Relaxed surfaces of MgMnNiF6 (Pna21)

Miller indices refer to the conventional cell with roughly a = 5.2 Å, b = 5.6 Å, c = 14.2 Å. A slab's termination, or an adsorbate's site, needn't be the most stable one. Unless it was free, the lattice is the bulk crystal's, which may come from another functional.

A (013) slab (72 F, 12 Mg, 12 Mn and 12 Ni atoms, net moment 36 μB), relaxed in r2SCAN+U with the first 36 atoms held:
108
Lattice="5.1853 0 0 0 22.08 0 0 0 24.152" pbc="T T F"
F 0.448 4.911 10.776
F 2.049 8.518 10.789
F 2.144 15.951 10.776
F 0.544 19.558 10.789
F 2.333 1.184 10.924
F 0.26 12.224 10.924
Mn 3.909 3.904 11.45
Mn 3.869 14.944 11.45
Ni 3.791 7.732 11.489
Ni 3.987 18.772 11.489
Mg 4 0.295 11.565
F 3.041 5.895 11.591
Mg 3.778 11.335 11.565
F 4.737 16.935 11.591
F 4.925 2.079 11.665
F 4.641 9.576 11.665
F 2.853 13.119 11.665
F 3.137 20.616 11.665
F 2.148 3.425 12.523
F 0.275 7.24 12.508
F 2.065 10.828 12.467
F 0.445 14.465 12.523
F 2.317 18.28 12.508
F 0.527 21.868 12.467
Ni 1.198 9.034 12.568
Ni 1.395 20.074 12.568
Mg 1.407 1.614 12.657
Mn 1.316 5.42 12.706
Mg 1.186 12.654 12.657
Mn 1.276 16.46 12.706
F 2.868 8.124 13.241
F 4.91 19.164 13.241
F 3.12 0.823 13.324
F 4.658 11.863 13.324
F 4.74 4.455 13.376
F 3.038 15.495 13.376
F 2.133 4.186 7.234
F 0.46 15.226 7.234
F 0.366 0.485 7.26
F 2.227 11.525 7.26
F 0.144 7.875 7.354
F 2.449 18.915 7.354
F 3.043 1.533 7.925
Mn 3.83 10.577 7.92
F 4.735 12.573 7.925
Mn 3.948 21.617 7.92
Ni 3.714 3.385 7.971
F 4.61 5.198 7.992
F 2.864 8.719 8.008
Ni 4.064 14.425 7.971
F 3.168 16.238 7.992
F 4.914 19.759 8.008
Mg 3.836 6.986 8.103
Mg 3.942 18.026 8.103
F 2.088 6.465 8.828
F 0.505 17.505 8.828
F 0.235 2.882 8.851
Ni 1.192 4.671 8.91
F 0.405 10.11 8.886
F 2.358 13.922 8.851
Ni 1.401 15.711 8.91
F 2.187 21.15 8.886
Mn 1.3 1.059 9.037
Mg 1.178 8.296 8.966
Mn 1.293 12.099 9.037
Mg 1.414 19.336 8.966
F 2.825 3.746 9.691
F 4.953 14.786 9.691
F 4.759 0.063 9.802
F 4.712 7.471 9.778
F 3.019 11.103 9.802
F 3.066 18.511 9.778
F 0.519 1.849 14.359
F 0.412 9.291 14.35
F 2.073 12.889 14.359
F 2.181 20.331 14.35
F 2.39 5.602 14.46
F 0.202 16.642 14.46
Mn 3.9 8.263 15.117
Mn 3.878 19.303 15.117
Ni 4.002 1.06 15.158
Mg 3.998 4.659 15.229
Ni 3.776 12.101 15.158
Mg 3.78 15.699 15.229
F 3.111 2.897 15.268
F 4.961 6.434 15.338
F 2.999 10.26 15.267
F 4.667 13.937 15.268
F 2.817 17.474 15.338
F 4.779 21.3 15.267
Ni 1.366 2.356 16.07
F 0.552 4.162 16.115
Ni 1.227 13.396 16.07
F 2.041 15.202 16.115
F 2.312 0.606 16.172
Mg 1.491 5.962 16.152
F 2.136 7.797 16.219
Mn 1.242 9.787 16.222
F 0.281 11.646 16.172
Mg 1.101 17.002 16.152
F 0.457 18.837 16.219
Mn 1.351 20.827 16.222
F 5.007 1.489 16.817
F 2.771 12.529 16.817
F 3.023 5.124 16.866
F 4.827 8.84 16.895
F 4.755 16.164 16.866
F 2.951 19.88 16.895

A (010) slab (48 F, 8 Mg, 8 Mn and 8 Ni atoms, net moment 24 μB), relaxed in r2SCAN+U:
72
Lattice="5.1853 0 0 0 14.0852 0 0 0 24.508" pbc="T T F"
F 5.158 8.2 7.174
F 2.712 10.675 7.178
F 2.777 1.135 7.263
F 4.951 3.622 7.251
F 2.856 5.95 7.313
F 4.888 12.909 7.323
Mn 1.265 2.374 7.646
Ni 1.241 11.809 7.595
Mg 1.377 7.063 7.728
Mn 3.937 9.439 8.339
Ni 3.938 4.784 8.531
Mg 3.798 14.058 8.493
F 0.236 1.066 8.842
F 2.297 3.668 8.846
F 0.442 5.841 8.817
F 2.245 8.32 8.827
F 0.437 10.565 8.817
F 2.126 13.026 8.802
F 2.859 1.045 9.985
F 4.873 3.686 9.996
F 3.087 5.82 10.104
F 4.786 8.283 10.07
F 3.058 10.585 10.054
F 4.677 13.063 10.087
Ni 1.363 4.764 10.291
Mg 1.194 14.08 10.284
Mn 1.337 9.441 10.456
Mn 3.863 2.362 11.262
Mg 4.003 7.025 11.371
Ni 3.793 11.847 11.395
F 0.448 1.246 11.585
F 2.131 3.515 11.614
F 0.519 5.997 11.603
F 2.05 12.882 11.573
F 2.345 8.089 11.692
F 0.276 10.742 11.693
F 4.937 8.089 12.816
F 2.868 10.742 12.815
F 3.04 1.246 12.923
F 4.723 3.515 12.894
F 3.112 5.997 12.905
F 4.642 12.882 12.935
Mg 1.411 7.025 13.137
Ni 1.201 11.847 13.113
Mn 1.27 2.362 13.246
Mn 3.93 9.441 14.052
Ni 3.956 4.764 14.217
Mg 3.787 14.08 14.224
F 0.495 5.82 14.403
F 2.193 8.283 14.438
F 2.084 13.063 14.421
F 0.266 1.045 14.523
F 2.281 3.686 14.512
F 0.465 10.585 14.454
F 2.829 1.066 15.666
F 4.89 3.668 15.662
F 3.035 5.841 15.691
F 4.838 8.32 15.681
F 3.03 10.565 15.691
F 4.719 13.026 15.706
Ni 1.345 4.784 15.977
Mg 1.206 14.058 16.015
Mn 1.344 9.439 16.169
Mg 3.969 7.063 16.78
Mn 3.858 2.374 16.862
Ni 3.834 11.809 16.913
F 0.184 1.135 17.245
F 0.263 5.95 17.194
F 2.296 12.909 17.185
F 2.359 3.622 17.257
F 2.565 8.2 17.334
F 0.119 10.675 17.33

A (113) slab (96 F, 16 Mg, 16 Mn and 16 Ni atoms, net moment 48 μB), relaxed in r2SCAN+U with the first 60 atoms held:
144
Lattice="7.6821 0 0 2.8181 18.1694 0 0 0 25.9096" pbc="T T F"
F 3.306 14.7 10.732
F 3.93 2.604 10.822
F 7.246 8.547 10.808
Ni 7.861 15.977 11.098
Ni 6.319 6.801 11.211
Mg 2.286 13.033 11.165
Mn 2.974 0.771 11.279
Mg 0.727 3.846 11.291
Mn 4.41 9.875 11.256
F 8.64 11.551 11.304
F 4.374 17.384 11.351
F 5.026 5.25 11.467
F 8.247 14.064 11.512
F 1.193 1.966 11.605
Mn 7.454 0.402 11.732
F 4.649 7.828 11.69
Mn 8.89 9.506 11.709
Ni 4.863 15.49 11.697
Ni 3.321 6.313 11.809
Mg 6.955 12.555 11.752
Mg 5.396 3.367 11.878
F 2.263 4.627 12.231
F 6.032 10.838 12.179
F 9.363 16.72 12.165
F 1.82 7.509 12.321
F 5.419 13.633 12.327
F 5.832 1.501 12.49
F 6.533 16.166 12.605
F 7.117 3.915 12.818
F 2.989 10.066 12.814
F 6.809 6.845 13.136
F 2.656 13.01 13.092
F 3.224 0.788 13.365
F 3.936 15.447 13.488
F 4.376 3.28 13.598
F 7.934 9.428 13.597
F 7.488 12.283 13.698
F 0.43 0.188 13.788
F 3.746 6.13 13.774
Mg 6.468 10.616 14.131
Ni 4.361 13.561 14.064
Ni 2.819 4.384 14.177
Mn 8.592 7.458 14.222
Mn 9.975 16.524 14.245
Mg 4.909 1.429 14.257
F 5.14 9.135 14.27
F 8.556 14.967 14.317
F 1.526 2.833 14.432
F 4.747 11.647 14.477
F 8.193 17.719 14.571
F 1.149 5.411 14.656
Mn 5.39 7.089 14.675
Mg 3.455 10.138 14.718
Ni 9.045 13.073 14.662
Mn 6.772 16.155 14.698
Mg 1.896 0.95 14.844
Ni 7.503 3.897 14.775
F 2.532 8.422 15.145
F 5.862 14.304 15.131
F 6.445 2.21 15.197
F 6.181 11.628 7.3
F 9.696 17.714 7.276
F 2.598 5.404 7.546
F 0.418 2.049 7.6
F 3.63 7.997 7.722
F 7.226 14.225 7.685
F 3.033 10.874 7.808
F 6.754 17.057 7.809
F 7.374 4.974 7.882
Ni 0.753 0.248 8.207
F 5.013 1.713 8.248
F 4.384 14.01 8.2
Mg 5.874 15.432 8.239
Mn 6.589 3.187 8.315
Ni 2.221 9.186 8.273
Mn 7.786 12.366 8.289
Mg 4.109 6.258 8.386
F 8.478 7.671 8.405
F 4.748 4.367 8.528
F 4.091 16.469 8.452
F 8.158 10.209 8.552
Mn 4.644 11.854 8.597
Ni 8.302 17.898 8.646
Mn 3.29 2.873 8.796
Mg 1.177 5.725 8.809
Ni 6.853 8.734 8.898
Mg 2.815 15.015 8.876
F 9.517 13.294 9.137
F 2.351 1.018 9.151
F 5.755 7.06 9.212
F 5.344 9.865 9.36
F 8.935 16.034 9.377
F 1.648 3.869 9.552
F 7.123 0.439 9.693
F 2.868 6.329 9.903
F 6.431 12.466 9.882
F 2.609 9.262 10.197
F 6.141 15.385 10.159
F 6.716 3.2 10.412
F 7.389 17.852 10.501
F 7.865 5.7 10.613
F 3.73 11.836 10.572
F 1.932 11.214 15.313
F 6.037 5.108 15.353
F 5.187 17.26 15.494
F 3.046 13.736 15.574
F 7.187 7.684 15.734
F 3.631 1.527 15.76
F 6.881 10.613 16.029
F 3.365 4.453 16.067
F 2.656 16.497 16.26
F 8.104 13.073 16.43
F 0.849 0.885 16.541
F 4.44 7.07 16.576
F 3.998 9.853 16.727
F 7.957 3.658 16.799
F 7.429 15.918 16.814
Mg 2.936 8.189 17.03
Ni 6.97 1.922 17.075
Ni 8.561 11.183 17.107
Mn 6.455 14.071 17.158
Mn 5.161 5.097 17.332
Mg 4.308 17.205 17.345
F 1.636 6.749 17.423
F 5.009 12.585 17.433
F 5.682 0.42 17.465
Mn 2.009 4.583 17.642
Mg 7.539 7.739 17.624
F 8.977 9.213 17.562
Ni 5.639 10.677 17.596
Ni 3.939 1.509 17.713
F 5.406 2.955 17.722
Mn 3.148 13.724 17.669
F 4.738 15.23 17.691
Mg 9.043 16.671 17.712
F 6.779 6.066 18.125
F 2.379 11.922 18.084
F 5.828 18.057 18.14
F 2.526 2.701 18.233
F 6.171 8.924 18.209
F 9.349 14.894 18.37
F 7.167 11.517 18.455
F 3.621 5.3 18.635
F 2.89 17.386 18.626

A (011) slab (48 F, 8 Mg, 8 Mn and 8 Ni atoms, net moment 24 μB), relaxed in r2SCAN+U with the first 28 atoms held:
72
Lattice="5.1853 0 0 0 15.1828 0 0 0 24.4792" pbc="T T F"
F 2.065 2.494 10.279
F 0.527 10.086 10.279
F 2.853 4.891 10.665
F 4.925 12.482 10.665
F 0.448 0.213 11.232
F 2.144 7.805 11.232
Mg 1.186 4.009 11.316
Mn 3.869 6.598 11.346
Mg 1.407 11.601 11.316
Mn 3.909 14.19 11.346
F 4.658 2.996 11.526
F 3.12 10.587 11.526
F 0.445 5.666 12.061
F 2.148 13.257 12.061
F 3.041 0.69 12.418
F 4.737 8.282 12.418
F 2.049 3.379 12.962
F 0.544 10.97 12.962
Ni 3.791 2.354 13.204
Mn 1.276 7.333 13.172
Ni 3.987 9.945 13.204
Mn 1.316 14.925 13.172
F 3.038 6.165 13.302
F 4.74 13.757 13.302
F 0.275 1.436 13.865
F 2.317 9.027 13.865
F 4.641 3.891 14.236
F 3.137 11.483 14.236
F 5.004 6.271 7.166
F 2.774 13.862 7.166
F 2.014 1.287 7.771
F 0.578 8.879 7.771
Ni 3.584 0.227 8.043
Mn 1.316 5.296 8.03
Ni 4.194 7.818 8.043
Mn 1.277 12.888 8.03
F 2.881 4.117 8.075
F 4.897 11.709 8.075
F 2.455 6.963 8.52
F 0.138 14.554 8.52
F 4.56 1.784 8.908
F 3.218 9.375 8.908
Ni 1.125 0.915 9.48
Ni 1.468 8.506 9.48
F 0.24 4.425 9.561
F 2.353 12.017 9.561
Mg 3.723 3.384 9.668
F 5.027 7.288 9.747
Mg 4.055 10.976 9.668
F 2.751 14.879 9.747
Ni 1.143 2.982 14.809
F 0.114 6.669 14.771
Ni 1.449 10.573 14.809
F 2.479 14.261 14.771
F 2.856 1.921 14.967
Mg 3.696 5.429 15.029
F 4.922 9.513 14.967
Mg 4.082 13.02 15.029
F 1.962 4.625 15.594
F 0.631 12.216 15.594
F 2.697 6.973 16.017
F 5.081 14.564 16.017
Mn 3.948 1.062 16.486
F 0.302 2.28 16.453
Mg 0.956 6.176 16.457
Mn 3.83 8.653 16.486
F 2.29 9.871 16.453
Mg 1.637 13.767 16.457
F 4.614 5.106 16.702
F 3.164 12.698 16.702
F 2.422 0.117 17.338
F 0.171 7.709 17.338

A (012) slab (72 F, 12 Mg, 12 Mn and 12 Ni atoms, net moment 36 μB), relaxed in r2SCAN+U with the first 46 atoms held:
108
Lattice="5.1853 0 0 0 18.0803 0 0 0 28.5115" pbc="T T F"
F 0.527 12.257 11.473
F 2.049 3.066 11.576
F 4.91 9.453 11.691
F 3.041 0.336 11.837
Mg 1.407 14.008 12.025
Ni 3.791 2.156 12.105
F 2.148 15.809 12.256
F 0.26 6.67 12.449
F 3.12 13.099 12.52
F 4.641 3.927 12.645
Mn 1.316 17.728 12.834
Mg 3.778 5.671 12.899
F 0.275 1.47 13.005
F 2.144 10.351 13.049
F 4.74 16.648 13.298
Ni 1.198 3.216 13.422
F 2.853 7.399 13.354
Mn 3.869 9.23 13.508
F 2.065 4.993 13.681
F 0.544 13.883 13.783
F 2.868 2.19 13.899
F 4.737 11.153 14.045
Mg 1.186 6.745 14.233
Ni 3.987 12.973 14.312
F 0.445 8.546 14.464
F 4.658 5.836 14.728
F 2.333 17.487 14.656
F 3.137 14.744 14.853
Mn 1.276 10.465 15.042
Mg 4 16.488 15.107
F 2.317 12.287 15.212
F 0.448 3.088 15.257
F 3.038 9.385 15.506
F 4.925 0.135 15.562
Ni 1.395 14.033 15.629
Mn 3.909 1.967 15.716
F 0.527 15.81 15.889
F 2.049 6.62 15.991
F 4.91 13.007 16.107
F 3.041 3.89 16.253
Mg 1.407 17.562 16.441
Ni 3.791 5.71 16.52
F 2.148 1.283 16.672
F 0.26 10.224 16.864
F 3.12 16.653 16.936
F 4.641 7.481 17.061
F 2.04 17.724 7.209
F 2.746 15.001 7.398
Ni 3.571 16.723 7.781
F 0.109 3.144 8.087
F 4.531 0.397 8.153
F 0.141 16.048 8.439
Mn 1.265 14.296 8.52
Mg 3.793 2.129 8.639
F 2.2 6.716 8.71
F 2.831 3.837 8.892
F 4.891 13.174 8.9
Ni 1.113 17.796 8.939
Mn 3.811 5.674 9.178
F 2.046 1.467 9.259
F 0.477 10.319 9.405
F 4.715 7.615 9.556
F 2.743 16.724 9.567
Mg 1.15 3.233 9.75
Ni 4.044 9.437 9.943
F 0.381 5.018 10.044
F 2.362 13.925 10.229
F 3.135 11.2 10.341
F 4.691 2.247 10.372
Mn 1.275 6.946 10.567
Mg 4.046 12.922 10.634
F 2.353 8.749 10.739
F 0.405 17.612 10.799
F 3.003 5.805 11.129
F 4.95 14.688 11.124
Ni 1.396 10.486 11.159
Mn 3.899 16.494 11.32
Mn 1.321 3.201 17.215
F 0.254 4.996 17.439
Mg 3.778 9.214 17.387
F 2.198 13.919 17.422
F 4.786 2.117 17.759
F 2.81 10.931 17.826
Ni 1.154 6.773 17.871
Mn 3.894 12.738 17.983
F 2.065 8.532 18.204
F 0.54 17.443 18.156
F 2.851 5.775 18.329
F 4.801 14.678 18.508
Mg 1.116 10.269 18.592
Ni 4.03 16.495 18.777
F 2.475 3.003 18.97
F 0.48 12.083 18.977
F 4.707 9.399 19.11
F 3.155 0.191 19.24
Mn 1.369 14.018 19.356
Mg 4.077 1.899 19.593
F 0.315 6.564 19.647
F 2.343 15.847 19.68
F 2.977 12.972 19.84
Ni 1.411 17.581 19.928
Mn 3.954 5.418 20.028
F 5.054 3.648 20.147
F 0.639 1.273 20.333
F 5.043 16.594 20.487
Mg 1.633 3.031 20.722
F 2.446 4.728 21.127
F 3.102 1.985 21.269

A (100) slab (48 F, 8 Mg, 8 Mn and 8 Ni atoms, net moment 24 μB), relaxed in r2SCAN+U:
72
Lattice="5.668 0 0 0 14.0852 0 0 0 24.1704" pbc="T T F"
F 1.747 3.59 7.31
F 4.605 12.828 7.303
F 4.666 3.229 7.404
F 1.851 13.123 7.407
F 4.724 8.075 7.5
F 1.898 8.221 7.49
Mn 0.459 11.862 8.149
Ni 0.524 2.372 8.183
Mn 3.291 4.504 8.189
Mg 3.354 13.964 8.19
Mg 0.519 7.189 8.324
Ni 3.358 9.181 8.29
F 4.955 0.958 8.944
F 2.156 1.319 8.905
F 4.971 5.697 8.884
F 2.099 10.642 8.887
F 2.027 6.025 9.102
F 4.872 10.339 9.063
F 0.81 3.342 9.891
F 3.621 13.051 9.895
F 3.594 3.517 10.016
F 0.716 12.833 10.009
F 0.735 8.073 10.06
F 3.554 8.257 10.057
Mg 5.101 0.031 10.73
Ni 2.264 2.244 10.734
Mn 5.204 4.704 10.785
Ni 5.082 9.326 10.842
Mn 2.347 11.667 10.763
Mg 2.27 7.023 10.853
F 3.588 1.04 11.603
F 0.739 1.214 11.582
F 3.576 5.793 11.614
F 0.746 10.561 11.618
F 0.829 5.997 11.767
F 3.649 10.39 11.75
F 2.019 3.347 12.42
F 4.839 13.039 12.403
F 4.922 3.519 12.552
F 2.08 8.083 12.568
F 4.929 8.256 12.589
F 2.092 12.836 12.556
Ni 0.586 2.284 13.328
Mg 3.398 14.065 13.318
Mn 3.321 4.624 13.408
Mg 0.567 7.073 13.441
Ni 3.404 9.286 13.437
Mn 0.464 11.746 13.385
F 4.933 1.03 14.111
F 2.114 1.215 14.113
F 4.952 5.79 14.161
F 2.074 10.56 14.154
F 2.047 6.009 14.275
F 4.858 10.385 14.28
F 0.796 3.296 15.108
F 3.641 13.068 15.068
F 0.713 8.001 15.227
F 3.569 3.599 15.284
F 3.512 8.362 15.266
F 0.697 12.739 15.287
Mg 5.149 0.146 15.846
Ni 2.31 2.139 15.88
Mn 5.209 4.82 16.021
Mg 2.314 6.921 15.98
Ni 5.144 9.414 15.988
Mn 2.377 11.546 15.981
F 0.944 1.032 16.67
F 3.77 1.178 16.681
F 3.817 6.081 16.763
F 1.002 10.272 16.767
F 1.063 5.785 16.867
F 3.921 10.632 16.86
